Relaxed structures from a DFT study of these cases:
- bis(ethylcyclopentadienyl)ruthenium adsorbed on a full inhibitor layer of acetylacetone (enol) (bound by Hacac → C5H7O2* + ½ H2; 3.3 per nm²) on bare Mo(110)
- the reaction Ru(EtCp)2 → C14H17Ru* + H* (by C-H scission; Ru(EtCp)2 = bis(ethylcyclopentadienyl)ruthenium) at a full inhibitor layer of acetylacetone (enol) (bound by Hacac → C5H7O2* + ½ H2; 3.3 per nm²) on bare Mo(110)
- the reaction [C5H7O2]* + Ru(EtCp)2 → EtCp* + [C5H7O2]Ru(EtCp)* (Ru(EtCp)2 = bis(ethylcyclopentadienyl)ruthenium) at a full inhibitor layer of acetylacetone (enol) (bound by Hacac → C5H7O2* + ½ H2; 3.3 per nm²) on bare Mo(110)
- the reaction Ru(EtCp)2 → Ru(EtCp)* + EtCp* (Ru(EtCp)2 = bis(ethylcyclopentadienyl)ruthenium) at a full inhibitor layer of acetylacetone (enol) (bound by Hacac → C5H7O2* + ½ H2; 3.3 per nm²) on bare Mo(110)
- bis(ethylcyclopentadienyl)ruthenium adsorbed on a full inhibitor layer of acetylacetone (enol) (bound by Hacac → C5H7O2* + ½ H2; 3.3 per nm²), less one molecule per cell, on bare Mo(110)
- the reaction Ru(EtCp)2 → C14H17Ru* + H* (by C-H scission; Ru(EtCp)2 = bis(ethylcyclopentadienyl)ruthenium) at a full inhibitor layer of acetylacetone (enol) (bound by Hacac → C5H7O2* + ½ H2; 3.3 per nm²), less one molecule per cell, on bare Mo(110)
- the reaction [C5H7O2]* + Ru(EtCp)2 → EtCp* + [C5H7O2]Ru(EtCp)* (Ru(EtCp)2 = bis(ethylcyclopentadienyl)ruthenium) at a full inhibitor layer of acetylacetone (enol) (bound by Hacac → C5H7O2* + ½ H2; 3.3 per nm²), less one molecule per cell, on bare Mo(110)

They can include metastable forms and reference structures, such as a clean host or a free molecule. Learned potentials proposed many of the starting structures, and made any amorphous part.

A slab (C20H28Mo88O8), relaxed in r2SCAN+rVV10 with the first 44 atoms held:
144
Lattice="12.9631 0 0 -6.1003 11.8623 0 0 0 25" pbc="T T F"
Mo 6.482 0 6
Mo 9.15 0.539 6
Mo 11.819 1.078 6
Mo 1.525 1.618 6
Mo 4.194 2.157 6
Mo 6.863 2.696 6
Mo 9.532 3.235 6
Mo -0.762 3.774 6
Mo 1.906 4.314 6
Mo 4.575 4.853 6
Mo 7.244 5.392 6
Mo -3.05 5.931 6
Mo -0.381 6.47 6
Mo 2.288 7.01 6
Mo 4.957 7.549 6
Mo 7.625 8.088 6
Mo -2.669 8.627 6
Mo 0 9.166 6
Mo 2.669 9.706 6
Mo 5.338 10.245 6
Mo -4.957 10.784 6
Mo -2.288 11.323 6
Mo 0 0 8.223
Mo 2.669 0.539 8.223
Mo 5.338 1.078 8.223
Mo 8.007 1.618 8.223
Mo 10.676 2.157 8.223
Mo 0.381 2.696 8.223
Mo 3.05 3.235 8.223
Mo 5.719 3.774 8.223
Mo 8.388 4.314 8.223
Mo -1.906 4.853 8.223
Mo 0.763 5.392 8.223
Mo 3.431 5.931 8.223
Mo 6.1 6.47 8.223
Mo 8.769 7.01 8.223
Mo -1.525 7.549 8.223
Mo 1.144 8.088 8.223
Mo 3.813 8.627 8.223
Mo 6.482 9.166 8.223
Mo -3.813 9.706 8.223
Mo -1.144 10.245 8.223
Mo 1.525 10.784 8.223
Mo 4.194 11.323 8.223
Mo 6.484 0.013 10.422
Mo 6.862 2.667 10.427
Mo -0.731 3.77 10.392
Mo 1.905 4.338 10.382
Mo 7.633 8.073 10.39
Mo -2.701 8.628 10.377
Mo -2.27 11.314 10.441
Mo 9.145 0.514 10.463
Mo 11.788 1.069 10.454
Mo 1.553 1.598 10.454
Mo 4.214 2.162 10.498
Mo 9.526 3.235 10.471
Mo 4.576 4.86 10.513
Mo 7.243 5.375 10.463
Mo -3.041 5.928 10.477
Mo -0.39 6.476 10.489
Mo 2.267 7.005 10.491
Mo 4.955 7.536 10.463
Mo -0.008 9.161 10.48
Mo 2.681 9.693 10.493
Mo 5.353 10.245 10.496
Mo -4.97 10.807 10.502
Mo 0.39 2.727 12.517
Mo 5.29 1.067 12.626
Mo 10.721 2.239 12.56
Mo 2.94 3.265 12.627
Mo 8.342 4.277 12.617
Mo 6.112 6.584 12.647
Mo 8.792 6.951 12.624
Mo 3.695 8.653 12.61
Mo 6.516 9.07 12.633
Mo -3.828 9.742 12.579
Mo -1.169 10.266 12.579
Mo -0.008 0.132 12.703
Mo 2.629 0.573 12.725
Mo 8.052 1.59 12.701
Mo -1.777 4.79 12.676
Mo 0.726 5.373 12.652
Mo 3.469 5.893 12.68
Mo -1.649 7.705 12.67
Mo 1.073 8.008 12.688
Mo 1.37 10.763 12.682
Mo 5.888 3.731 12.767
Mo 4.255 11.308 12.753
O 9.668 5.388 14.04
O 9.839 1.061 14.077
O 3.109 10.173 14.109
O 5.177 2.381 14.288
O 4.874 6.354 14.27
O 5.795 11.187 14.299
O 1.466 0.244 14.388
O 0.778 6.486 14.351
C 3.779 4.291 14.496
C 5.133 4.969 14.539
C 7.742 9.75 14.536
C 3.862 2.819 14.611
C -0.502 5.867 14.569
C -2.96 6.657 14.611
C 6.283 9.929 14.649
C -4.176 10.799 14.565
C -1.526 6.941 14.702
C 7.777 0.137 14.845
C 8.645 1.282 14.768
C 1.924 10.578 14.751
H 8.045 8.872 15.091
H 3.043 4.74 15.178
H 6.858 0.35 15.388
H 1.473 8.596 15.447
H 9.208 3.203 15.526
H -1.284 7.681 15.473
H -2.262 11.236 15.467
H 0.386 4.173 15.585
H 8.085 6.907 15.602
C -0.42 4.896 15.731
H 4.528 9.287 15.716
H -2.825 9.598 15.706
C -3.153 10.636 15.666
H -1.354 4.337 15.828
H 6.854 5.267 15.817
C 9.152 6.908 15.832
C 5.609 9.315 15.846
C 1.426 9.631 15.796
H 3.396 1.149 15.891
C 3.316 2.228 15.878
C 8.73 2.285 15.874
C 5.856 4.832 15.861
H 2.261 2.481 15.99
H 5.956 8.292 15.995
H 0.387 9.86 16.04
H 5.953 3.783 16.132
H 7.729 2.528 16.227
H -3.551 7.848 16.314
H 5.28 5.347 16.644
H 9.345 6.102 16.552
H -3.571 10.918 16.642
H 9.309 1.881 16.714
H 3.868 2.631 16.738
H -0.245 5.448 16.665
H 2.025 9.711 16.712
H 5.835 9.905 16.743
